Relaxed structures from a DFT study of Cp adsorbed on Si-terminated TiSi(210) (axes b < c < a)

They can include metastable forms and reference structures, such as a clean host or a free molecule. Learned potentials proposed many of the starting structures, and made any amorphous part.

A slab (C5H5Si32Ti32), relaxed in rev-vdW-DF2 with the first 36 atoms held:
74
Lattice="10.9641 0 0 -4.5495 8.8918 0 0 0 25" pbc="T T F"
Si -0.157 1.901 6
Si 4.657 3.206 6
Si -2.432 6.347 6
Si 2.382 7.652 6
Ti 2.087 3.151 6.142
Ti 6.984 4.295 6.142
Ti -0.188 7.597 6.142
Ti 4.709 8.741 6.142
Ti 1.447 0.019 6.636
Ti 6.344 1.162 6.636
Ti -0.828 4.465 6.636
Ti 4.069 5.608 6.636
Si 3.774 1.107 6.778
Si 8.588 2.413 6.778
Si 1.499 5.553 6.778
Si 6.313 6.859 6.778
Si 8.401 0.67 8.426
Si 2.251 1.975 8.426
Si 6.126 5.116 8.426
Si -0.024 6.421 8.426
Ti -0.319 1.92 8.568
Ti 4.578 3.064 8.568
Ti -2.594 6.366 8.568
Ti 2.303 7.51 8.568
Ti 7.73 3.234 9.062
Ti 1.663 4.377 9.062
Ti 5.455 7.68 9.062
Ti -0.612 8.823 9.062
Si 6.182 1.181 9.204
Si -0.907 4.322 9.204
Si 3.907 5.627 9.204
Si -3.182 8.768 9.204
Si -0.155 0.744 10.852
Si 3.72 3.885 10.852
Si -2.43 5.19 10.852
Si 1.445 8.331 10.852
Ti 8.227 0.691 11.008
Ti 2.173 1.825 11.032
Ti -0.1 6.276 11.033
Ti 5.967 5.118 11.066
Ti 5.333 2.003 11.483
Ti -0.72 3.147 11.463
Ti 3.044 6.456 11.505
Ti -3.029 7.588 11.518
Si 1.526 4.357 11.617
Si 5.347 7.583 11.626
Si -0.759 8.79 11.619
Si 7.67 3.096 11.767
Ti -0.206 0.634 13.349
Ti 3.599 3.93 13.347
Ti -2.499 5.12 13.36
Ti 1.297 8.36 13.351
Si 1.306 2.744 13.526
Si -0.974 7.182 13.54
Si 3.885 8.388 13.47
Si 6.196 3.919 13.57
Ti 2.902 0.827 13.746
Ti 0.66 5.283 13.752
Ti 5.584 6.352 13.761
Si 5.148 1.859 14.094
Si -0.948 3.239 14.052
Si 2.966 6.305 14.179
Si -3.223 7.633 14.203
Ti 7.836 1.842 14.45
C 8.52 0.626 16.422
C 7.106 0.737 16.431
H 4.539 8.594 16.366
H 1.851 8.8 16.398
C 9.066 1.93 16.54
C 6.778 2.118 16.56
H -0.842 2.168 16.621
C 7.989 2.856 16.611
H 5.781 2.535 16.671
H 8.078 3.935 16.709

A slab (C5H5Si32Ti32), relaxed in rev-vdW-DF2 with the first 36 atoms held:
74
Lattice="10.9641 0 0 -4.5495 8.8918 0 0 0 25" pbc="T T F"
Si -0.157 1.901 6
Si 4.657 3.206 6
Si -2.432 6.347 6
Si 2.382 7.652 6
Ti 2.087 3.151 6.142
Ti 6.984 4.295 6.142
Ti -0.188 7.597 6.142
Ti 4.709 8.741 6.142
Ti 1.447 0.019 6.636
Ti 6.344 1.162 6.636
Ti -0.828 4.465 6.636
Ti 4.069 5.608 6.636
Si 3.774 1.107 6.778
Si 8.588 2.413 6.778
Si 1.499 5.553 6.778
Si 6.313 6.859 6.778
Si 8.401 0.67 8.426
Si 2.251 1.975 8.426
Si 6.126 5.116 8.426
Si -0.024 6.421 8.426
Ti -0.319 1.92 8.568
Ti 4.578 3.064 8.568
Ti -2.594 6.366 8.568
Ti 2.303 7.51 8.568
Ti 7.73 3.234 9.062
Ti 1.663 4.377 9.062
Ti 5.455 7.68 9.062
Ti -0.612 8.823 9.062
Si 6.182 1.181 9.204
Si -0.907 4.322 9.204
Si 3.907 5.627 9.204
Si -3.182 8.768 9.204
Si -0.155 0.744 10.852
Si 3.72 3.885 10.852
Si -2.43 5.19 10.852
Si 1.445 8.331 10.852
Ti 8.237 0.691 11.032
Ti 2.165 1.823 11.007
Ti 5.958 5.138 11.03
Ti -0.115 6.292 11.07
Ti 5.34 2.021 11.462
Ti -0.737 3.137 11.504
Ti 3.041 6.44 11.519
Ti -3.01 7.595 11.48
Si 7.635 3.135 11.618
Si 1.522 4.346 11.627
Si 5.343 7.579 11.619
Si -0.76 8.857 11.766
Ti -0.221 0.61 13.349
Ti 3.599 3.913 13.348
Ti -2.465 5.069 13.345
Ti 1.347 8.319 13.362
Si 1.321 2.688 13.474
Si 6.197 3.899 13.524
Si 3.912 8.347 13.541
Si -0.954 7.18 13.574
Ti 5.575 6.315 13.744
Ti 7.879 1.891 13.75
Ti 0.663 5.258 13.763
Si 5.277 1.788 14.052
Si -3.24 7.538 14.093
Si -0.91 3.164 14.18
Si 2.961 6.262 14.202
Ti 2.874 0.83 14.455
H 0.484 0.663 16.426
C 1.562 0.811 16.449
C 2.229 2.061 16.432
H 1.754 3.037 16.378
C 3.623 1.822 16.534
C 3.824 0.415 16.607
H 4.393 2.585 16.606
C -1.998 8.683 16.567
H -2.182 7.617 16.671
H 0.233 8.802 16.7

A slab (C5H5Si32Ti32), relaxed in rev-vdW-DF2 with the first 36 atoms held:
74
Lattice="10.9641 0 0 -4.5495 8.8918 0 0 0 25" pbc="T T F"
Si -0.157 1.901 6
Si 4.657 3.206 6
Si -2.432 6.347 6
Si 2.382 7.652 6
Ti 2.087 3.151 6.142
Ti 6.984 4.295 6.142
Ti -0.188 7.597 6.142
Ti 4.709 8.741 6.142
Ti 1.447 0.019 6.636
Ti 6.344 1.162 6.636
Ti -0.828 4.465 6.636
Ti 4.069 5.608 6.636
Si 3.774 1.107 6.778
Si 8.588 2.413 6.778
Si 1.499 5.553 6.778
Si 6.313 6.859 6.778
Si 8.401 0.67 8.426
Si 2.251 1.975 8.426
Si 6.126 5.116 8.426
Si -0.024 6.421 8.426
Ti -0.319 1.92 8.568
Ti 4.578 3.064 8.568
Ti -2.594 6.366 8.568
Ti 2.303 7.51 8.568
Ti 7.73 3.234 9.062
Ti 1.663 4.377 9.062
Ti 5.455 7.68 9.062
Ti -0.612 8.823 9.062
Si 6.182 1.181 9.204
Si -0.907 4.322 9.204
Si 3.907 5.627 9.204
Si -3.182 8.768 9.204
Si -0.155 0.744 10.852
Si 3.72 3.885 10.852
Si -2.43 5.19 10.852
Si 1.445 8.331 10.852
Ti 8.231 0.698 11.036
Ti 2.175 1.822 11.034
Ti 5.95 5.153 11.027
Ti -0.098 6.265 11.036
Ti 5.316 1.992 11.507
Ti -0.751 3.138 11.505
Ti 3.042 6.445 11.512
Ti -3.033 7.575 11.512
Si 7.62 3.144 11.617
Si 1.518 4.347 11.619
Si -0.763 8.783 11.617
Si 5.347 7.578 11.654
Ti -0.231 0.669 13.334
Ti 3.583 3.927 13.345
Si 6.158 3.922 13.445
Ti -2.495 5.072 13.408
Ti 1.32 8.377 13.352
Si 1.311 2.735 13.518
Si -0.952 7.188 13.494
Si 3.898 8.363 13.515
Ti 2.967 0.868 13.736
Ti 7.867 1.904 13.747
Ti 0.658 5.276 13.754
Ti 5.581 6.355 13.868
Si 5.256 1.86 14.195
Si -0.928 3.163 14.174
Si 2.944 6.285 14.197
Si -3.195 7.74 14.257
C -3.198 7.209 16.244
H 7.833 3.841 16.311
H 5.336 4.856 16.337
C 7.59 4.9 16.263
C 6.252 5.443 16.27
C -2.466 5.944 16.298
C 6.336 6.829 16.292
H -1.386 5.858 16.387
H 5.512 7.531 16.43
H -2.841 8.081 16.8
